Relaxed surfaces of SnTaTi2 (Fm-3m)

Miller indices refer to the conventional cell with roughly a = 6.6 Å. A slab's termination, or an adsorbate's site, needn't be the most stable one. Unless it was free, the lattice is the bulk crystal's, which may come from another functional.

A (110) slab (4 Sn, 4 Ta and 8 Ti atoms), relaxed in RPBE:
16
Lattice="4.7005 0 0 0 6.6476 0 0 0 21.9508" pbc="T T F"
Sn 0 0 7.337
Ti 2.35 1.733 7.538
Ta 0 3.324 7.535
Ti 2.35 4.915 7.538
Ti 0 1.712 9.731
Ti 0 4.936 9.731
Ta 2.35 0 9.761
Sn 2.35 3.324 9.94
Sn 0 0 12.011
Ti 2.35 1.612 12.22
Ta 0 3.324 12.189
Ti 2.35 5.035 12.22
Ta 2.35 0 14.416
Ti 0 1.591 14.412
Ti 0 5.057 14.412
Sn 2.35 3.324 14.614

A (110) slab with O added as an adsorbate (1 O, 8 Sn, 8 Ta and 16 Ti atoms), relaxed in RPBE with the first 16 atoms held:
33
Lattice="4.7005 6.6476 0 -4.7005 6.6476 0 0 0 21.9508" pbc="T T F"
Sn 0 0 6.087
Sn 0 6.648 6.087
Ta 0 3.324 6.285
Ti -2.35 4.915 6.288
Ti 2.35 4.915 6.288
Ti -2.35 8.38 6.288
Ti 2.35 8.38 6.288
Ta 0 9.971 6.285
Ti 0 1.712 8.481
Ti 0 4.936 8.481
Ta -2.35 6.648 8.511
Ta 2.35 6.648 8.511
Ti 0 8.359 8.481
Ti 0 11.584 8.481
Sn -2.35 3.324 8.69
Sn 2.35 3.324 8.69
Sn -0.006 6.648 10.815
Sn 4.669 6.648 10.751
Ta 0.025 3.297 10.919
Ti 2.33 5.012 10.948
Ti 2.33 8.283 10.948
Ta 0.025 9.998 10.919
Ti -2.347 5.032 10.987
Ti -2.347 8.263 10.987
Ta 2.349 6.648 13.122
Ti 0.116 1.516 13.23
Ti 0.16 4.934 13.172
Ta -2.007 6.648 13.165
Ti 0.16 8.361 13.172
Ti 0.116 11.779 13.23
Sn -2.199 3.305 13.359
Sn -2.199 9.99 13.359
O -3.771 6.648 14.177

A (110) slab with O added as an adsorbate (1 O, 8 Sn, 8 Ta and 16 Ti atoms), relaxed in RPBE with the first 16 atoms held:
33
Lattice="4.7005 6.6476 0 -4.7005 6.6476 0 0 0 21.9508" pbc="T T F"
Sn 0 0 6.087
Sn 0 6.648 6.087
Ta 0 3.324 6.285
Ti -2.35 4.915 6.288
Ti 2.35 4.915 6.288
Ti -2.35 8.38 6.288
Ti 2.35 8.38 6.288
Ta 0 9.971 6.285
Ti 0 1.712 8.481
Ti 0 4.936 8.481
Ta -2.35 6.648 8.511
Ta 2.35 6.648 8.511
Ti 0 8.359 8.481
Ti 0 11.584 8.481
Sn -2.35 3.324 8.69
Sn 2.35 3.324 8.69
Sn 0 6.648 10.735
Sn 0 0 10.812
Ta 0 3.284 10.912
Ta 0 10.011 10.912
Ti -2.341 5.031 10.972
Ti 2.341 5.031 10.972
Ti -2.341 8.264 10.971
Ti 2.341 8.264 10.971
Ti 0 1.568 13.223
Ti 0 4.958 13.152
Ta -2.346 6.648 13.164
Ta 2.346 6.648 13.164
Ti 0 8.337 13.153
Ti 0 11.728 13.223
Sn -2.351 3.324 13.373
Sn 2.351 3.324 13.373
O 0 6.647 14.105
